Relaxed structures from a DFT study of an interstitial N2 molecule in amorphous InGaZnO4 of low density (5.24 g/cm³)

They can include metastable forms and reference structures, such as a clean host or a free molecule. Learned potentials proposed many of the starting structures, and made any amorphous part.

A periodic cell (Ga24In24N2O96Zn24), relaxed in r2SCAN:
170
Lattice="13.4327 0 0 0 13.4327 0 0 0 13.4327" pbc="T T T"
O 3.04 0.276 0.081
O 3.831 6.238 0.14
O 1.695 2.795 0.367
Zn 7.191 12.468 0.423
N 11.661 0.394 0.504
Ga 3.412 2.039 0.597
Zn 7.361 3.833 0.573
In 5.739 6.975 0.733
O 13.148 5.096 0.934
O 9.916 8.364 0.923
In 1.491 9.916 0.864
In 9.619 6.339 0.96
O 12.799 9.549 1.006
Ga 8.468 9.414 1.27
In 4.204 12.611 1.436
N 11.327 0.499 1.539
O 3.281 10.661 1.514
Ga 0.984 3.946 1.63
In 13.032 7.223 1.604
O 7.215 8.115 1.687
O 8.309 5.119 1.787
Zn 2.957 6.583 1.826
O 4.239 1.363 2.078
O 6.447 13.108 2.107
O 6.991 2.81 2.195
O 1.527 7.87 2.174
O 2.238 4.892 2.547
O 11.206 6.112 2.488
Zn 11.69 4.215 2.578
Ga 5.962 1.452 2.688
O 13.205 3.043 2.701
O 4.704 7.345 2.701
O 8.463 10.581 2.66
Ga 12.522 10.095 2.763
O 5.617 10.321 2.863
O 0.86 10.611 3.047
Ga 6.107 8.574 3.079
O 10.189 3.287 3.238
Ga 3.825 10.503 3.281
O 12.407 8.307 3.415
In 8.162 3.979 3.504
O 3.497 12.355 3.51
O 11.283 11.096 3.585
In 6.964 11.749 3.626
Zn 1.408 8.809 3.863
O 0.105 0.152 4.029
Ga 10.969 7.253 3.981
O 9.307 7.993 4.003
Zn 1.498 12.218 4.058
Ga 0.106 1.988 4.194
Zn 2.183 4.485 4.399
In 9.604 10.089 4.38
O 5.93 1.081 4.481
O 3.365 9.231 4.502
Zn 11.929 12.654 4.582
Ga 10.331 2.196 4.688
O 7.041 5.232 4.677
O 1.707 2.645 4.769
O 6.345 8.193 4.841
O 10.355 0.358 4.972
Zn 7.878 6.954 4.983
In 4.426 7.384 5.034
Zn 4.382 13.242 5.027
O 8.526 2.585 5.121
O 8.38 11.595 5.213
O 12.081 2.537 5.315
O 5.672 11.815 5.336
O 4.058 5.351 5.355
O 11.408 6.76 5.695
O 0.973 8.762 5.682
Ga 7.037 1.762 5.781
O 1.19 5.505 5.795
O 2.106 11.658 5.842
In 13.378 7.106 6.134
Zn 5.958 4.811 6.184
O 10.32 9.569 6.27
O 12.342 11.839 6.367
Zn 2.038 1.862 6.482
Ga 7.059 11.948 6.487
Ga 9.556 0.188 6.607
O 3.707 0.689 6.571
In 2.664 9.748 6.599
O 7.698 0.321 6.768
O 5.997 2.887 6.804
O 8.508 6.735 6.757
Zn 10.105 7.74 6.933
O 3.624 7.837 6.988
In 2.844 5.245 7.051
O 0.52 0.942 7.205
Ga 11.056 10.906 7.234
In 0.712 12.243 7.238
O 10.135 1.8 7.448
In 12.333 2.22 7.374
O 3.066 3.246 7.464
Ga 4.506 2.125 7.56
O 10.024 12.335 7.856
O 5.854 5.616 8.002
O 7.096 11.261 8.117
O 12.984 7.509 8.204
O 1.131 10.13 8.17
O 3.926 10.928 8.188
Zn 3.609 12.907 8.185
O 12.883 3.904 8.522
In 7.472 7.02 8.481
O 2.228 6.001 8.825
O 11.528 9.985 8.78
O 9.459 7.975 8.918
Ga 13.196 9.188 8.94
Ga 9.181 2.154 8.995
In 4.186 7.384 9.014
O 6.024 8.357 9.047
Zn 5.671 10.261 9
O 1.776 12.643 9.011
O 4.394 1.076 9.059
In 0.074 5.782 9.21
Zn 8.354 12.155 9.168
Zn 6.614 4.26 9.252
O 12.179 1.508 9.416
O 7.498 2.559 9.516
Zn 10.953 13.335 9.624
Zn 0.373 0.395 9.747
In 2.482 10.674 9.795
O 9.094 0.427 9.886
Ga 10.098 9.433 9.864
Ga 11.93 3.329 10.08
O 8.173 5.606 10.067
O 12.476 12.361 10.107
O 10.108 3.221 10.17
O 11.709 5.455 10.309
O 3.334 8.873 10.323
O 5.108 3.961 10.375
O 9.201 10.924 10.405
Zn 2.51 5.125 10.589
In 9.981 6.583 10.563
O 0.182 9.469 10.726
In 4.297 2.144 10.833
O 6.036 11.073 10.75
O 2.404 3.249 10.936
O 3.963 6.424 10.946
O 0.807 6.021 11.201
O 3.259 12.063 11.23
O 10.579 8.435 11.305
In 7.693 1.236 11.375
Zn 8.842 4.187 11.394
O 5.69 0.658 11.495
O 1.036 0.816 11.542
Ga 5.057 12.382 11.549
O 12.859 3.356 11.724
In 12.7 11.159 11.709
Zn 0.633 7.883 11.817
Ga 1.076 2.593 12.005
Ga 3.636 7.975 12.022
In 4.836 4.878 12.215
Ga 9.238 11.395 12.188
Ga 1.982 12.88 12.303
In 12.418 5.357 12.357
Zn 6.172 10.039 12.384
O 8.07 2.884 12.508
O 10.134 5.502 12.53
O 8.452 13.028 12.563
O 10.93 10.941 12.728
O 5.258 8.47 12.76
O 4.499 2.9 12.889
O 2.097 8.518 12.863
O 0.911 11.529 12.904
O 12.523 7.366 13.013
O 6.59 5.417 13.126
Zn 11.268 8.965 13.088
O 7.973 10.43 13.229
O 5.427 11.842 13.309

A periodic cell (Ga24In24N2O96Zn24), relaxed in HSE06:
170
Lattice="13.4327 0 0 0 13.4327 0 0 0 13.4327" pbc="T T T"
O 3.023 0.26 0.112
O 3.809 6.243 0.126
N 11.488 0.548 0.38
O 1.705 2.79 0.366
Zn 7.192 12.46 0.433
Ga 3.417 2.022 0.596
Zn 7.371 3.821 0.571
In 5.71 6.983 0.727
O 13.15 5.086 0.914
O 9.89 8.335 0.915
In 1.493 9.913 0.864
In 9.648 6.316 0.956
O 12.807 9.555 0.989
Ga 8.452 9.389 1.267
N 11.203 0.582 1.43
In 4.199 12.604 1.445
O 3.268 10.667 1.527
Ga 0.971 3.932 1.613
In 13.044 7.205 1.599
O 7.192 8.105 1.682
O 8.366 5.079 1.77
Zn 2.96 6.569 1.838
O 4.265 1.347 2.061
O 6.463 13.09 2.127
O 6.999 2.797 2.197
O 1.517 7.854 2.173
O 2.205 4.887 2.548
O 11.224 6.099 2.491
Zn 11.673 4.194 2.574
Ga 5.979 1.437 2.688
O 13.201 3.039 2.698
O 4.696 7.334 2.685
Ga 12.522 10.085 2.741
O 8.464 10.552 2.656
O 5.61 10.302 2.872
O 0.855 10.6 3.038
Ga 6.082 8.55 3.072
O 10.184 3.255 3.229
Ga 3.825 10.502 3.287
O 12.409 8.3 3.385
In 8.172 3.961 3.49
O 3.499 12.35 3.512
O 11.284 11.073 3.575
In 6.971 11.71 3.618
Zn 1.403 8.812 3.858
O 0.084 0.136 3.997
Ga 10.989 7.247 3.978
O 9.333 7.987 4.014
Zn 1.49 12.212 4.041
Ga 0.081 1.963 4.182
Zn 2.044 4.479 4.382
In 9.612 10.075 4.372
O 5.929 1.103 4.48
O 3.361 9.233 4.507
Zn 11.919 12.631 4.58
Ga 10.328 2.183 4.685
O 7.098 5.21 4.685
O 1.675 2.63 4.751
O 6.343 8.182 4.828
O 10.362 0.353 4.988
Zn 7.886 6.951 4.986
Zn 4.41 13.249 5.016
O 8.536 2.576 5.119
In 4.433 7.436 5.105
O 8.379 11.561 5.191
O 12.071 2.534 5.312
O 5.697 11.825 5.323
O 4.117 5.425 5.434
O 11.431 6.77 5.692
O 0.983 8.738 5.682
Ga 7.048 1.76 5.776
O 1.193 5.516 5.807
O 2.073 11.649 5.839
Zn 5.996 4.818 6.196
In 13.381 7.11 6.158
O 10.324 9.58 6.264
O 12.348 11.828 6.374
Zn 2.048 1.849 6.453
Ga 7.084 11.946 6.471
Ga 9.574 0.206 6.626
O 3.713 0.687 6.562
In 2.631 9.765 6.606
O 7.718 0.315 6.746
O 6.005 2.874 6.797
O 8.496 6.776 6.769
Zn 10.101 7.755 6.927
In 2.847 5.217 7.045
O 3.637 7.924 7.03
O 0.5 0.947 7.132
Ga 11.058 10.904 7.237
In 0.706 12.268 7.227
In 12.345 2.232 7.367
O 3.067 3.234 7.435
O 10.15 1.807 7.467
Ga 4.511 2.125 7.538
O 10.038 12.34 7.856
O 5.917 5.607 8.019
O 7.106 11.281 8.107
O 13.01 7.516 8.215
O 1.136 10.138 8.202
O 3.932 10.959 8.192
Zn 3.606 12.935 8.193
O 12.878 3.916 8.513
In 7.48 7.021 8.501
O 2.224 5.991 8.798
O 11.523 9.98 8.78
O 9.466 7.97 8.931
Ga 9.195 2.156 9.012
In 4.174 7.427 9.032
O 6.025 8.357 9.044
Ga 13.196 9.198 8.96
Zn 5.693 10.271 8.988
O 1.76 12.66 8.991
O 4.389 1.109 9.053
In 0.071 5.786 9.21
Zn 8.385 12.145 9.161
Zn 6.644 4.274 9.295
O 12.209 1.51 9.4
O 7.521 2.561 9.537
Zn 10.966 13.357 9.646
Zn 0.37 0.376 9.794
In 2.517 10.702 9.778
O 9.102 0.431 9.894
Ga 10.102 9.425 9.873
Ga 11.955 3.324 10.073
O 8.199 5.614 10.092
O 10.14 3.211 10.176
O 12.464 12.37 10.171
O 11.715 5.463 10.308
O 3.308 8.889 10.334
O 5.128 3.977 10.406
O 9.195 10.908 10.414
Zn 2.508 5.139 10.57
In 9.993 6.581 10.565
In 4.317 2.165 10.823
O 0.113 9.452 10.754
O 6.002 11.072 10.756
O 2.421 3.26 10.937
O 3.956 6.437 10.938
O 0.801 6.03 11.185
O 3.249 12.088 11.224
O 10.555 8.424 11.315
In 7.697 1.232 11.379
Zn 8.898 4.169 11.415
O 5.695 0.663 11.471
O 1.051 0.824 11.565
Ga 5.051 12.394 11.553
O 12.885 3.366 11.708
In 12.694 11.148 11.742
Zn 0.62 7.886 11.83
Ga 1.099 2.603 12.003
Ga 3.623 7.974 12.027
In 4.816 4.879 12.232
Ga 9.229 11.384 12.193
In 12.428 5.356 12.346
Ga 1.978 12.878 12.322
Zn 6.163 10.04 12.383
O 8.088 2.868 12.508
O 10.161 5.492 12.533
O 8.44 13.016 12.556
O 10.918 10.929 12.729
O 5.243 8.47 12.757
O 4.479 2.895 12.88
O 2.088 8.525 12.865
O 0.91 11.527 12.91
O 12.517 7.35 13.029
Zn 11.251 8.947 13.096
O 6.546 5.402 13.172
O 7.964 10.421 13.234
O 5.417 11.864 13.313
